Relaxed point defects in AlSc2Cu3O6 (R-3c)

Each is one defect in a periodic cell, named by the atoms that it adds and removes. Nearby atoms may have rearranged, and its site needn't be the most stable one. Unless it was free, the lattice is the bulk crystal's, which may come from another functional.

O in place of one Cu atom (Al8Cu23O49Sc16, charge -3), loosely relaxed in r2SCAN:
96
Lattice="-10.7258 0 0 -5.3629 -9.2888 0 -5.3629 -3.0963 11.2954" pbc="T T T"
Al -10.738 -9.285 0.04
Al -2.704 -4.629 0.015
Al -10.727 -0.015 0.025
Sc -8.011 -7.685 0.095
Sc -10.735 -3.104 0.113
Sc -13.467 -7.725 0.197
Sc -5.372 -3.128 0.191
O -6.131 -7.838 0.928
O -14.322 -6.02 0.937
O -6.415 -4.705 0.942
O -14.447 -9.388 1.039
O -9.095 -9.315 1.034
O -11.53 -7.843 1.042
O -8.984 -6.038 1.004
O -11.787 -4.694 0.996
O -8.837 -3.218 0.997
O -3.438 -3.162 1.027
O -11.591 -1.405 1.009
O -6.23 -1.394 1.044
Cu -14.418 -9.451 2.848
Cu -6.107 -7.703 2.762
Cu -14.456 -6.072 2.77
Cu -9.058 -6.046 2.813
Cu -11.708 -4.765 2.825
Cu -6.312 -4.815 2.765
Cu -8.812 -3.096 2.831
Cu -3.407 -3.107 2.832
Cu -11.702 -1.429 2.837
Cu -9.064 -9.41 2.875
Cu -11.468 -7.771 2.887
Cu -6.333 -1.388 2.885
O -6.18 -7.643 4.61
O -14.468 -6.17 4.615
O -9.093 -6.102 4.624
O -6.239 -4.8 4.608
O -3.448 -3.035 4.637
O -8.922 -9.471 4.698
O -14.353 -9.448 4.655
O -11.517 -7.613 4.709
O -11.601 -4.781 4.652
O -8.852 -2.984 4.664
O -11.784 -1.509 4.664
O -6.447 -1.514 4.7
Sc -13.373 -7.801 5.548
Sc -8.119 -7.769 5.461
Sc -5.384 -3.057 5.46
Al -10.74 -6.182 5.631
Al -5.385 -6.199 5.614
Sc -10.743 -3.092 5.556
Al -2.705 -1.565 5.639
Al -13.425 -10.808 5.677
Sc -16.122 -9.271 5.783
Sc -13.444 -4.674 5.759
Sc -8.047 -4.646 5.764
Sc -10.798 -9.295 6.542
O -9.639 -11.04 6.634
O -18.02 -9.392 6.649
O -15.27 -7.577 6.629
O -9.805 -7.45 6.634
O -7.023 -6.244 6.612
O -15.337 -4.762 6.614
O -9.95 -4.72 6.638
O -12.552 -2.978 6.643
O -15.106 -10.887 6.66
O -12.785 -9.379 6.651
O -12.382 -6.221 6.659
O -7.196 -2.964 6.651
Cu -9.631 -11.225 8.482
Cu -15.238 -11 8.485
Cu -17.993 -9.287 8.479
O -10.621 -9.296 8.514
Cu -15.242 -7.579 8.465
Cu -9.638 -7.356 8.481
Cu -7.136 -6.294 8.46
Cu -12.446 -6.201 8.487
Cu -9.963 -4.673 8.49
Cu -15.329 -4.622 8.462
Cu -7.082 -3.091 8.472
Cu -12.497 -2.995 8.495
O -9.786 -11.138 10.327
O -15.264 -11.001 10.319
O -18.015 -9.188 10.31
O -12.768 -9.205 10.316
O -15.101 -7.691 10.293
O -9.634 -7.532 10.325
O -12.553 -6.327 10.308
O -7.179 -6.314 10.313
O -15.308 -4.58 10.318
O -9.964 -4.529 10.335
O -7.008 -3.075 10.299
O -12.377 -3.047 10.342
Sc -10.78 -9.288 10.546
Sc -16.115 -9.308 11.167
Sc -13.404 -4.645 11.191
Sc -8.071 -4.619 11.195
Al -13.417 -7.775 11.273

O in place of one Cu atom (Al8Cu23O49Sc16, charge -2, atomic moments summing to 1 μB), relaxed in r2SCAN:
96
Lattice="-10.7258 0 0 -5.3629 -9.2888 0 -5.3629 -3.0963 11.2954" pbc="T T T"
Al -10.74 -9.283 0.045
Al -2.706 -4.633 0.014
Al -10.736 -0.02 0.027
Sc -8.01 -7.687 0.079
Sc -10.736 -3.111 0.107
Sc -13.463 -7.728 0.202
Sc -5.383 -3.122 0.21
O -6.133 -7.836 0.927
O -14.339 -6.025 0.932
O -6.408 -4.72 0.939
O -14.455 -9.382 1.036
O -9.095 -9.315 1.038
O -8.969 -6.044 0.994
O -11.791 -4.692 0.995
O -8.838 -3.224 0.994
O -3.445 -3.173 1.025
O -11.59 -1.414 1.009
O -6.236 -1.389 1.049
O -11.538 -7.842 1.05
Cu -6.105 -7.702 2.762
Cu -14.465 -6.077 2.772
Cu -9.056 -6.047 2.807
Cu -11.698 -4.755 2.824
Cu -6.313 -4.831 2.765
Cu -8.822 -3.1 2.829
Cu -3.412 -3.101 2.832
Cu -11.7 -1.442 2.838
Cu -14.409 -9.433 2.852
Cu -9.098 -9.408 2.887
Cu -11.472 -7.789 2.901
Cu -6.318 -1.362 2.893
O -6.18 -7.643 4.612
O -14.464 -6.17 4.622
O -9.1 -6.104 4.623
O -6.245 -4.808 4.61
O -3.451 -3.026 4.638
O -8.981 -9.463 4.728
O -14.337 -9.442 4.665
O -11.5 -7.653 4.738
O -11.598 -4.784 4.654
O -8.845 -2.973 4.664
O -11.797 -1.506 4.666
O -6.416 -1.476 4.719
Sc -5.389 -3.073 5.446
Sc -8.108 -7.758 5.455
Sc -13.379 -7.8 5.584
Al -10.741 -6.177 5.636
Al -5.384 -6.201 5.617
Sc -10.74 -3.087 5.554
Al -2.713 -1.563 5.649
Al -13.416 -10.8 5.691
Sc -13.444 -4.669 5.747
Sc -16.121 -9.274 5.774
Sc -8.056 -4.642 5.753
Sc -10.774 -9.291 6.34
O -9.663 -11.051 6.635
O -18.024 -9.387 6.645
O -15.274 -7.579 6.635
O -9.808 -7.447 6.639
O -7.031 -6.247 6.617
O -15.34 -4.755 6.619
O -7.195 -2.969 6.645
O -15.101 -10.882 6.663
O -12.739 -9.377 6.668
O -12.383 -6.208 6.663
O -9.951 -4.718 6.651
O -12.559 -2.97 6.656
Cu -9.711 -11.173 8.476
Cu -15.241 -10.989 8.487
Cu -17.97 -9.286 8.477
O -10.407 -9.29 8.477
Cu -15.243 -7.597 8.467
Cu -9.683 -7.418 8.479
Cu -7.118 -6.297 8.459
Cu -12.456 -6.195 8.49
Cu -9.967 -4.658 8.497
Cu -15.352 -4.622 8.46
Cu -7.094 -3.095 8.467
Cu -12.475 -2.993 8.498
O -9.808 -11.134 10.317
O -15.268 -11.002 10.32
O -18.019 -9.193 10.309
O -12.735 -9.207 10.288
O -15.096 -7.7 10.292
O -9.653 -7.531 10.32
O -12.552 -6.323 10.31
O -7.191 -6.321 10.301
O -15.31 -4.575 10.307
O -9.967 -4.536 10.338
O -7.017 -3.086 10.295
O -12.386 -3.044 10.339
Sc -10.77 -9.285 10.613
Sc -16.117 -9.308 11.18
Sc -13.409 -4.649 11.202
Sc -8.073 -4.623 11.212
Al -13.41 -7.782 11.263

O in place of one Sc atom (Al8Cu24O49Sc15, charge -1, atomic moments summing to 2.1 μB), loosely relaxed in r2SCAN:
96
Lattice="-10.7258 0 0 -5.3629 -9.2888 0 -5.3629 -3.0963 11.2954" pbc="T T T"
Al -16.052 -9.286 0.008
Sc -8.186 -7.642 0.047
Al -8.031 -4.654 0.006
Sc -10.7 -3.296 0.027
Sc -8.062 -1.545 0.004
Al -5.334 -0.023 0.008
Al -2.71 -4.539 0.119
Sc -5.366 -3.086 0.077
O -9.049 -9.333 1.031
O -14.394 -9.249 0.985
O -6.166 -7.867 0.99
O -14.215 -6.043 1.022
O -6.34 -4.665 1.017
O -8.821 -3.21 1.039
O -3.51 -3.141 1.044
O -6.186 -1.461 1.033
O -11.502 -1.438 0.992
O -11.553 -8.07 1.087
O -8.698 -6.004 1.067
O -11.884 -4.56 1.056
Cu -9.016 -9.418 2.836
Cu -14.31 -9.341 2.803
Cu -6.132 -7.723 2.802
Cu -14.353 -6.087 2.837
Cu -8.906 -6.011 2.836
Cu -6.336 -4.776 2.839
Cu -11.75 -4.701 2.836
Cu -8.802 -3.12 2.849
Cu -11.653 -1.475 2.803
Cu -6.302 -1.408 2.849
Cu -11.511 -7.89 2.856
Cu -3.45 -3.065 2.86
O -14.246 -9.424 4.642
O -6.155 -7.611 4.636
O -11.776 -1.527 4.638
O -8.925 -9.437 4.662
O -11.517 -7.627 4.679
O -14.448 -6.149 4.672
O -9.101 -6.13 4.66
O -11.591 -4.787 4.669
O -6.222 -4.779 4.678
O -8.833 -2.985 4.676
O -3.484 -2.986 4.688
O -6.401 -1.512 4.682
Sc -8.055 -7.723 5.486
Sc -13.41 -7.734 5.568
Sc -10.729 -3.091 5.557
Sc -5.372 -3.094 5.589
Al -2.688 -1.548 5.642
Al -13.413 -10.829 5.656
Sc -16.086 -9.283 5.675
Al -10.734 -6.181 5.655
Al -5.369 -6.189 5.66
Sc -10.738 -9.281 5.76
Sc -13.415 -4.639 5.76
Sc -8.053 -4.638 5.765
O -15.065 -10.846 6.63
O -17.978 -9.383 6.575
O -12.627 -9.39 6.649
O -15.255 -7.611 6.63
O -7.022 -6.241 6.642
O -9.684 -10.86 6.663
O -9.866 -7.581 6.651
O -12.371 -6.222 6.661
O -15.306 -4.757 6.666
O -9.947 -4.743 6.657
O -12.552 -2.942 6.65
O -7.204 -2.944 6.666
Cu -18.359 -9.088 8.323
Cu -15.099 -11.092 8.454
Cu -9.767 -10.945 8.491
Cu -12.612 -9.27 8.478
Cu -15.01 -7.566 8.452
Cu -9.751 -7.59 8.491
Cu -12.473 -6.283 8.499
Cu -7.144 -6.286 8.476
Cu -15.288 -4.657 8.503
Cu -9.94 -4.643 8.494
Cu -12.427 -3.094 8.475
Cu -7.091 -2.968 8.501
O -17.116 -9.766 10.014
O -18.387 -8.975 10.114
O -15.144 -11.221 10.228
O -14.883 -7.583 10.227
O -9.821 -10.974 10.305
O -12.538 -9.162 10.287
O -9.708 -7.685 10.324
O -12.52 -6.304 10.322
O -7.228 -6.296 10.296
O -9.882 -4.597 10.315
O -15.273 -4.542 10.318
O -12.344 -3.194 10.286
O -6.97 -3.046 10.312
Sc -18.543 -10.768 11.292
Sc -10.696 -9.328 11.283
Sc -7.982 -4.594 11.262

O in place of one Sc atom (Al8Cu24O49Sc15, charge -3), loosely relaxed in r2SCAN:
96
Lattice="-10.7258 0 0 -5.3629 -9.2888 0 -5.3629 -3.0963 11.2954" pbc="T T T"
Sc -8.18 -7.644 0.046
Al -8.022 -4.657 0.011
Sc -10.692 -3.305 0.016
Sc -8.051 -1.536 0.01
Al -10.671 -0.001 0.007
Al -5.323 -0.028 0.019
Al -2.697 -4.553 0.091
Sc -5.356 -3.098 0.07
O -14.393 -9.261 0.991
O -9.03 -9.343 1.036
O -6.157 -7.873 0.99
O -14.202 -6.045 1.019
O -6.331 -4.671 1.017
O -8.817 -3.212 1.04
O -3.496 -3.152 1.038
O -6.177 -1.488 1.036
O -11.492 -1.442 0.987
O -11.554 -8.131 1.122
O -8.687 -6.01 1.069
O -11.878 -4.557 1.05
Cu -9.014 -9.402 2.843
Cu -14.303 -9.343 2.808
Cu -6.135 -7.731 2.802
Cu -14.321 -6.083 2.837
Cu -8.917 -6.035 2.84
Cu -6.314 -4.753 2.839
Cu -11.737 -4.703 2.837
Cu -11.632 -1.488 2.798
Cu -11.517 -7.885 2.882
Cu -8.801 -3.113 2.852
Cu -3.446 -3.088 2.856
Cu -6.292 -1.435 2.855
O -14.238 -9.424 4.648
O -6.15 -7.606 4.635
O -11.765 -1.534 4.631
O -8.931 -9.437 4.668
O -11.512 -7.624 4.698
O -14.441 -6.142 4.673
O -9.096 -6.128 4.669
O -11.584 -4.784 4.676
O -6.215 -4.777 4.68
O -8.826 -2.984 4.683
O -3.477 -2.989 4.687
O -6.399 -1.506 4.693
Sc -8.051 -7.727 5.499
Sc -13.406 -7.73 5.564
Sc -10.723 -3.09 5.564
Sc -5.368 -3.09 5.578
Al -2.681 -1.549 5.634
Al -13.409 -10.829 5.665
Sc -16.082 -9.283 5.683
Al -10.73 -6.179 5.661
Al -5.363 -6.188 5.656
Sc -10.729 -9.277 5.79
Sc -13.405 -4.639 5.776
Sc -8.046 -4.637 5.773
O -17.964 -9.39 6.541
O -15.06 -10.843 6.63
O -12.628 -9.388 6.65
O -15.252 -7.608 6.622
O -9.868 -7.573 6.645
O -7.012 -6.235 6.632
O -12.547 -2.938 6.645
O -9.677 -10.87 6.655
O -12.371 -6.22 6.661
O -15.302 -4.754 6.657
O -9.94 -4.741 6.655
O -7.196 -2.943 6.664
Cu -18.312 -9.071 8.283
Cu -15.121 -11.045 8.465
Cu -9.757 -10.943 8.492
Cu -12.613 -9.261 8.481
Cu -15.018 -7.595 8.45
Cu -9.767 -7.598 8.494
Cu -12.466 -6.288 8.503
Cu -7.142 -6.292 8.47
Cu -15.279 -4.659 8.498
Cu -9.932 -4.636 8.497
Cu -12.408 -3.079 8.476
Cu -7.079 -2.979 8.502
O -17.074 -9.746 10.15
O -18.383 -8.956 10.085
O -15.129 -11.229 10.247
O -14.866 -7.581 10.23
O -9.811 -10.978 10.31
O -12.529 -9.165 10.293
O -9.718 -7.691 10.332
O -12.515 -6.302 10.331
O -7.218 -6.288 10.293
O -9.871 -4.6 10.323
O -15.259 -4.546 10.315
O -12.328 -3.196 10.291
O -6.955 -3.052 10.317
Sc -18.489 -10.737 11.28
Sc -10.677 -9.335 11.274
Sc -7.973 -4.6 11.258

O in place of one Sc atom (Al8Cu24O49Sc15, charge -2, atomic moments summing to 1 μB), loosely relaxed in r2SCAN:
96
Lattice="-10.7258 0 0 -5.3629 -9.2888 0 -5.3629 -3.0963 11.2954" pbc="T T T"
Al -16.052 -9.288 0.006
Sc -8.19 -7.643 0.043
Al -8.033 -4.653 0.007
Sc -10.7 -3.302 0.025
Sc -8.062 -1.546 0.004
Al -5.335 -0.018 0.009
Al -2.709 -4.54 0.117
Sc -5.368 -3.085 0.076
O -9.049 -9.332 1.031
O -14.396 -9.249 0.983
O -6.166 -7.868 0.987
O -14.214 -6.044 1.019
O -6.338 -4.664 1.015
O -8.823 -3.21 1.039
O -3.51 -3.141 1.042
O -6.185 -1.462 1.032
O -11.502 -1.437 0.989
O -11.56 -8.076 1.091
O -8.693 -6.008 1.065
O -11.885 -4.559 1.052
Cu -9.015 -9.413 2.839
Cu -14.308 -9.337 2.803
Cu -6.136 -7.725 2.799
Cu -14.348 -6.088 2.836
Cu -8.918 -6.024 2.836
Cu -6.333 -4.767 2.839
Cu -11.74 -4.703 2.837
Cu -11.649 -1.48 2.802
Cu -6.297 -1.411 2.85
Cu -11.512 -7.877 2.86
Cu -8.806 -3.118 2.85
Cu -3.451 -3.069 2.86
O -14.243 -9.423 4.644
O -6.155 -7.611 4.635
O -11.776 -1.527 4.638
O -8.924 -9.44 4.665
O -11.516 -7.626 4.685
O -14.448 -6.148 4.673
O -9.104 -6.13 4.664
O -11.589 -4.786 4.674
O -6.221 -4.781 4.68
O -8.832 -2.984 4.679
O -3.484 -2.988 4.69
O -6.401 -1.513 4.685
Sc -8.056 -7.723 5.478
Sc -13.411 -7.732 5.57
Sc -10.729 -3.092 5.556
Sc -5.371 -3.096 5.586
Al -2.686 -1.55 5.642
Al -13.414 -10.829 5.658
Sc -16.084 -9.285 5.677
Al -10.735 -6.18 5.658
Al -5.368 -6.19 5.659
Sc -10.736 -9.28 5.76
Sc -13.41 -4.64 5.764
Sc -8.053 -4.637 5.762
O -15.064 -10.846 6.627
O -17.978 -9.382 6.571
O -12.626 -9.391 6.648
O -15.259 -7.613 6.625
O -7.023 -6.242 6.638
O -12.552 -2.941 6.647
O -9.684 -10.861 6.661
O -9.865 -7.581 6.651
O -12.371 -6.224 6.66
O -15.306 -4.759 6.664
O -9.945 -4.743 6.658
O -7.202 -2.944 6.663
Cu -18.35 -9.086 8.321
Cu -15.108 -11.069 8.455
Cu -9.767 -10.947 8.491
Cu -12.612 -9.265 8.478
Cu -15.027 -7.593 8.451
Cu -9.751 -7.588 8.492
Cu -12.475 -6.284 8.5
Cu -7.144 -6.285 8.473
Cu -15.284 -4.66 8.502
Cu -9.938 -4.635 8.495
Cu -12.431 -3.099 8.474
Cu -7.093 -2.971 8.499
O -17.111 -9.763 10.023
O -18.389 -8.974 10.113
O -15.146 -11.218 10.232
O -14.882 -7.579 10.229
O -9.823 -10.972 10.305
O -12.537 -9.162 10.288
O -9.709 -7.685 10.326
O -12.519 -6.302 10.326
O -7.23 -6.293 10.295
O -9.882 -4.595 10.318
O -15.272 -4.541 10.319
O -12.345 -3.194 10.288
O -6.968 -3.048 10.312
Sc -18.537 -10.767 11.291
Sc -10.696 -9.326 11.285
Sc -7.983 -4.591 11.264

O in place of one Al atom (Al7Cu24O49Sc16, charge -1, atomic moments summing to 2.1 μB), loosely relaxed in r2SCAN:
96
Lattice="-10.7258 0 0 -5.3629 -9.2888 0 -5.3629 -3.0963 11.2954" pbc="T T T"
Sc -10.711 -6.215 0.002
Al -13.385 -4.65 0.009
Sc -10.695 -3.082 0
Sc -13.445 -7.78 0.057
Sc -7.966 -7.774 0.101
Sc -2.592 -1.539 0.074
O -9.095 -9.311 1.034
O -11.504 -7.872 1.023
O -8.863 -6.059 1.019
O -14.222 -6.048 1.021
O -11.76 -4.711 1.014
O -6.394 -4.611 0.969
O -8.824 -3.244 1
O -3.503 -3.247 1.006
O -6.152 -1.435 0.981
O -14.142 -9.323 1.12
O -6.292 -7.42 1.227
O -11.679 -1.885 1.248
Cu -9.033 -9.369 2.849
Cu -11.523 -7.78 2.835
Cu -14.322 -6.075 2.83
Cu -8.942 -6.104 2.831
Cu -6.334 -4.793 2.771
Cu -11.678 -4.69 2.831
Cu -8.834 -3.126 2.807
Cu -3.388 -3.124 2.808
Cu -6.313 -1.367 2.78
Cu -14.189 -9.354 2.884
Cu -6.246 -7.463 2.964
Cu -11.723 -1.757 2.979
O -6.2 -4.817 4.599
O -8.882 -2.956 4.628
O -3.413 -2.974 4.628
O -6.403 -1.456 4.598
O -14.288 -9.41 4.704
O -8.864 -9.408 4.672
O -11.519 -7.616 4.664
O -14.435 -6.164 4.656
O -9.078 -6.185 4.656
O -11.552 -4.765 4.667
O -6.142 -7.644 4.763
O -11.738 -1.483 4.767
Sc -5.34 -3.081 5.42
Al -13.404 -10.814 5.604
Sc -13.397 -7.729 5.582
Sc -8.043 -7.735 5.638
Sc -8.042 -4.638 5.634
Sc -10.713 -3.093 5.643
Al -18.761 -10.827 5.671
Sc -10.72 -9.279 5.722
Al -16.079 -6.176 5.67
Al -10.717 -6.185 5.651
Sc -13.397 -4.639 5.729
Sc -16.072 -9.277 5.85
O -7.14 -2.943 6.458
O -9.698 -10.894 6.579
O -12.597 -9.398 6.632
O -12.357 -6.204 6.639
O -7.009 -6.166 6.649
O -9.894 -4.761 6.642
O -15.307 -4.703 6.575
O -15.007 -10.877 6.678
O -17.996 -9.394 6.695
O -15.21 -7.552 6.679
O -9.889 -7.595 6.652
O -12.571 -2.962 6.663
Cu -7.328 -3.05 8.22
Cu -9.679 -10.803 8.402
Cu -15.196 -4.771 8.396
Cu -15.153 -10.944 8.509
Cu -18.012 -9.272 8.519
Cu -12.633 -9.268 8.462
Cu -15.081 -7.634 8.503
Cu -9.735 -7.639 8.48
Cu -12.477 -6.291 8.468
Cu -7.125 -6.277 8.478
Cu -9.913 -4.633 8.481
Cu -12.431 -3.015 8.485
O -7.752 -3.118 9.925
O -9.689 -10.693 10.162
O -15.099 -4.831 10.157
O -15.295 -10.957 10.322
O -12.594 -9.204 10.278
O -17.915 -9.144 10.32
O -15.019 -7.799 10.31
O -9.646 -7.699 10.293
O -12.545 -6.363 10.279
O -7.207 -6.317 10.292
O -9.935 -4.545 10.3
O -12.35 -3.083 10.292
O -6.603 -3.091 10.871
Sc -10.698 -9.331 11.22
Al -13.385 -7.758 11.289
Sc -10.712 -6.188 11.294
Sc -13.447 -4.622 11.26
Al -10.719 -3.106 11.291

O in place of one Al atom (Al7Cu24O49Sc16, charge -3), loosely relaxed in r2SCAN:
96
Lattice="-10.7258 0 0 -5.3629 -9.2888 0 -5.3629 -3.0963 11.2954" pbc="T T T"
Al -10.728 -9.266 0.014
Sc -13.432 -7.729 0.022
Sc -10.715 -6.168 0
Al -8.044 -4.634 -0.001
Sc -5.375 -3.092 0
Sc -7.989 -7.768 0.05
Sc -10.745 -2.993 0.127
Sc -8.09 -1.479 0.065
O -9.101 -9.289 1.019
O -11.481 -7.823 1.011
O -14.233 -6.025 0.999
O -8.879 -6.034 1.015
O -11.774 -4.654 1.017
O -6.409 -4.615 0.974
O -8.842 -3.224 1.027
O -3.55 -3.245 0.967
O -6.156 -1.417 0.999
O -6.305 -7.59 1.114
O -11.907 -1.768 1.241
O -13.937 -9.173 1.26
Cu -9.028 -9.366 2.837
Cu -11.534 -7.754 2.835
Cu -14.326 -6.094 2.812
Cu -8.973 -6.081 2.831
Cu -6.376 -4.766 2.778
Cu -11.693 -4.706 2.832
Cu -8.839 -3.127 2.847
Cu -3.43 -3.089 2.777
Cu -6.323 -1.369 2.808
Cu -6.224 -7.671 2.887
Cu -14.164 -9.277 2.991
Cu -11.773 -1.585 2.979
O -14.453 -6.185 4.639
O -6.284 -4.823 4.598
O -3.435 -2.962 4.608
O -6.457 -1.438 4.632
O -8.912 -9.421 4.672
O -6.142 -7.676 4.718
O -11.534 -7.62 4.676
O -9.1 -6.144 4.665
O -11.573 -4.773 4.662
O -8.862 -2.973 4.676
O -14.33 -9.428 4.789
O -11.755 -1.458 4.787
Sc -5.391 -3.068 5.343
Sc -8.056 -7.729 5.531
Sc -13.418 -7.735 5.582
Al -5.387 -6.192 5.606
Sc -10.738 -3.084 5.584
Al -13.423 -10.829 5.677
Al -8.065 -10.829 5.674
Al -10.74 -6.181 5.653
Sc -13.416 -4.632 5.682
Sc -10.744 -9.282 5.766
Sc -8.055 -4.633 5.759
Sc -16.106 -9.276 5.916
O -15.354 -4.682 6.443
O -9.734 -10.919 6.566
O -9.887 -7.584 6.632
O -12.386 -6.199 6.639
O -7.015 -6.214 6.631
O -9.945 -4.749 6.647
O -7.146 -2.944 6.571
O -15.042 -10.908 6.7
O -18.057 -9.374 6.685
O -12.617 -9.393 6.665
O -15.237 -7.531 6.68
O -12.595 -2.969 6.651
Cu -15.287 -4.678 8.226
Cu -9.771 -10.865 8.398
Cu -7.161 -3.027 8.402
Cu -15.152 -10.959 8.52
Cu -18.023 -9.229 8.508
Cu -12.629 -9.25 8.487
Cu -15.123 -7.645 8.51
Cu -9.764 -7.636 8.463
Cu -12.464 -6.282 8.479
Cu -7.106 -6.28 8.467
Cu -9.964 -4.612 8.479
Cu -12.449 -3.018 8.481
O -14.937 -5.123 9.903
O -9.711 -10.662 10.16
O -7.343 -3.066 10.166
O -15.297 -10.94 10.323
O -12.607 -9.155 10.296
O -17.914 -9.103 10.314
O -15.042 -7.76 10.324
O -9.671 -7.687 10.273
O -12.559 -6.326 10.299
O -7.185 -6.3 10.286
O -9.962 -4.508 10.294
O -12.371 -3.081 10.299
O -15.432 -4.156 10.933
Sc -8.027 -4.603 11.247
Sc -10.72 -9.338 11.257
Al -8.043 -7.716 11.293

O in place of one Al atom (Al7Cu24O49Sc16, charge -5), loosely relaxed in r2SCAN:
96
Lattice="-10.7258 0 0 -5.3629 -9.2888 0 -5.3629 -3.0963 11.2954" pbc="T T T"
Sc -13.483 -7.745 0.041
Sc -8.112 -1.536 0.002
Sc -7.838 -7.879 0.402
Sc -2.458 -1.407 0.381
O -11.574 -7.845 0.945
O -14.205 -5.988 0.946
O -11.719 -4.727 0.941
O -6.351 -4.566 0.94
O -6.219 -1.445 0.94
O -9.363 -9.302 0.967
O -8.837 -6.072 1.018
O -8.816 -3.285 0.955
O -3.475 -3.212 0.997
O -14.153 -9.294 1.107
O -6.038 -7.308 1.113
O -11.396 -1.992 1.153
O -7.3 -9.294 2.055
Cu -9.183 -9.358 2.809
Cu -11.469 -7.835 2.772
Cu -14.414 -6.076 2.766
Cu -8.974 -6.036 2.826
Cu -6.284 -4.778 2.76
Cu -11.628 -4.69 2.759
Cu -3.49 -3.169 2.804
Cu -8.866 -3.148 2.783
Cu -6.261 -1.369 2.771
Cu -14.345 -9.366 2.874
Cu -6.058 -7.721 2.87
Cu -11.525 -1.526 2.888
O -11.54 -7.609 4.614
O -14.453 -6.166 4.618
O -11.59 -4.803 4.604
O -6.257 -4.818 4.618
O -8.788 -3.009 4.636
O -3.463 -2.988 4.619
O -6.446 -1.521 4.617
O -14.303 -9.447 4.709
O -8.89 -9.412 4.652
O -6.13 -7.669 4.731
O -9.082 -6.143 4.654
O -11.761 -1.435 4.718
Sc -10.727 -3.073 5.381
Sc -13.415 -7.747 5.505
Sc -8.04 -7.737 5.515
Sc -5.389 -3.104 5.454
Sc -10.729 -9.287 5.611
Al -10.735 -6.184 5.614
Al -5.371 -6.197 5.612
Al -2.69 -1.541 5.621
Sc -13.403 -4.643 5.696
Al -8.043 -1.561 5.654
Sc -8.055 -4.632 5.786
Sc -16.095 -9.296 5.863
O -9.72 -10.896 6.526
O -15.315 -4.734 6.53
O -15.037 -10.932 6.623
O -18.034 -9.389 6.646
O -12.602 -9.4 6.613
O -15.201 -7.562 6.634
O -9.896 -7.598 6.583
O -12.376 -6.225 6.592
O -7.011 -6.219 6.641
O -9.969 -4.73 6.585
O -12.555 -2.96 6.58
O -7.164 -2.954 6.657
Cu -9.723 -10.81 8.339
Cu -15.159 -4.742 8.34
Cu -15.013 -7.687 8.447
Cu -9.704 -7.6 8.41
Cu -12.488 -6.282 8.429
Cu -9.914 -4.606 8.424
Cu -12.48 -3.032 8.418
Cu -15.114 -10.979 8.458
Cu -18.016 -9.266 8.468
Cu -12.652 -9.321 8.463
Cu -7.176 -6.215 8.478
Cu -7.252 -3.028 8.532
O -9.674 -10.681 10.093
O -15.052 -4.805 10.093
O -15.303 -10.966 10.249
O -14.959 -7.851 10.249
O -9.6 -7.62 10.224
O -12.522 -6.359 10.242
O -9.952 -4.516 10.226
O -12.411 -3.085 10.237
O -12.602 -9.219 10.282
O -17.888 -9.12 10.263
O -7.223 -6.258 10.293
O -7.289 -3.089 10.333
Sc -10.686 -9.248 11.064
Sc -16.04 -6.236 11.115
Sc -16.033 -9.353 11.25
Al -10.778 -3.099 11.173
Al -13.343 -7.773 11.272
Al -18.714 -7.704 11.267
Sc -10.673 -6.126 11.26

O in place of one Al atom (Al7Cu24O49Sc16, charge -2, atomic moments summing to 1 μB), loosely relaxed in r2SCAN:
96
Lattice="-10.7258 0 0 -5.3629 -9.2888 0 -5.3629 -3.0963 11.2954" pbc="T T T"
Al -10.731 -9.267 0.011
Sc -10.709 -6.174 0
Al -8.041 -4.635 -0.001
Sc -7.99 -7.766 0.052
Sc -10.737 -3.01 0.118
Sc -8.095 -1.48 0.068
O -9.101 -9.296 1.017
O -11.487 -7.828 1.016
O -14.228 -6.025 1.003
O -8.879 -6.032 1.018
O -11.773 -4.655 1.022
O -6.405 -4.613 0.977
O -8.838 -3.224 1.035
O -3.542 -3.24 0.969
O -6.16 -1.414 1.003
O -6.304 -7.592 1.115
O -11.904 -1.76 1.237
O -13.957 -9.17 1.254
Cu -9.031 -9.362 2.831
Cu -11.551 -7.767 2.836
Cu -14.325 -6.088 2.814
Cu -8.96 -6.085 2.834
Cu -6.376 -4.771 2.779
Cu -11.697 -4.7 2.835
Cu -3.405 -3.092 2.773
Cu -6.328 -1.357 2.807
Cu -6.243 -7.633 2.885
Cu -8.824 -3.143 2.854
Cu -14.081 -9.251 2.986
Cu -11.856 -1.638 2.971
O -14.449 -6.192 4.639
O -6.276 -4.818 4.599
O -3.44 -2.961 4.602
O -6.452 -1.445 4.628
O -8.91 -9.419 4.662
O -6.148 -7.669 4.71
O -11.542 -7.619 4.674
O -9.101 -6.149 4.665
O -11.571 -4.767 4.662
O -8.869 -2.968 4.679
O -14.314 -9.418 4.774
O -11.763 -1.474 4.773
Sc -5.389 -3.073 5.37
Sc -8.058 -7.729 5.546
Sc -13.416 -7.729 5.623
Al -5.387 -6.191 5.606
Sc -10.735 -3.087 5.616
Al -13.422 -10.826 5.675
Al -8.068 -10.828 5.674
Al -10.738 -6.181 5.652
Sc -13.418 -4.629 5.682
Sc -10.74 -9.279 5.763
Sc -8.054 -4.636 5.751
Sc -16.11 -9.271 5.884
O -15.349 -4.69 6.452
O -9.731 -10.914 6.569
O -9.891 -7.585 6.636
O -12.382 -6.189 6.646
O -7.016 -6.213 6.632
O -9.94 -4.752 6.649
O -7.152 -2.942 6.569
O -15.043 -10.889 6.694
O -18.047 -9.378 6.68
O -12.611 -9.396 6.667
O -15.246 -7.538 6.682
O -12.598 -2.967 6.654
Cu -15.264 -4.709 8.231
Cu -9.766 -10.84 8.396
Cu -7.176 -3.01 8.397
Cu -15.15 -10.957 8.517
Cu -12.622 -9.257 8.49
Cu -18.023 -9.231 8.504
Cu -15.129 -7.634 8.513
Cu -9.761 -7.646 8.466
Cu -12.476 -6.277 8.484
Cu -7.102 -6.297 8.465
Cu -9.966 -4.611 8.479
Cu -12.451 -3.019 8.482
O -14.927 -5.112 9.916
O -9.714 -10.663 10.155
O -7.345 -3.056 10.158
O -15.302 -10.944 10.32
O -12.606 -9.154 10.298
O -17.912 -9.107 10.313
O -15.044 -7.758 10.326
O -9.667 -7.685 10.276
O -12.559 -6.326 10.303
O -7.182 -6.308 10.283
O -9.963 -4.507 10.293
O -12.376 -3.084 10.297
O -15.462 -4.167 10.939
Sc -8.024 -4.602 11.218
Sc -18.796 -10.82 11.294
Sc -10.72 -9.338 11.259
Al -8.042 -7.716 11.292
Sc -10.736 -6.187 11.294
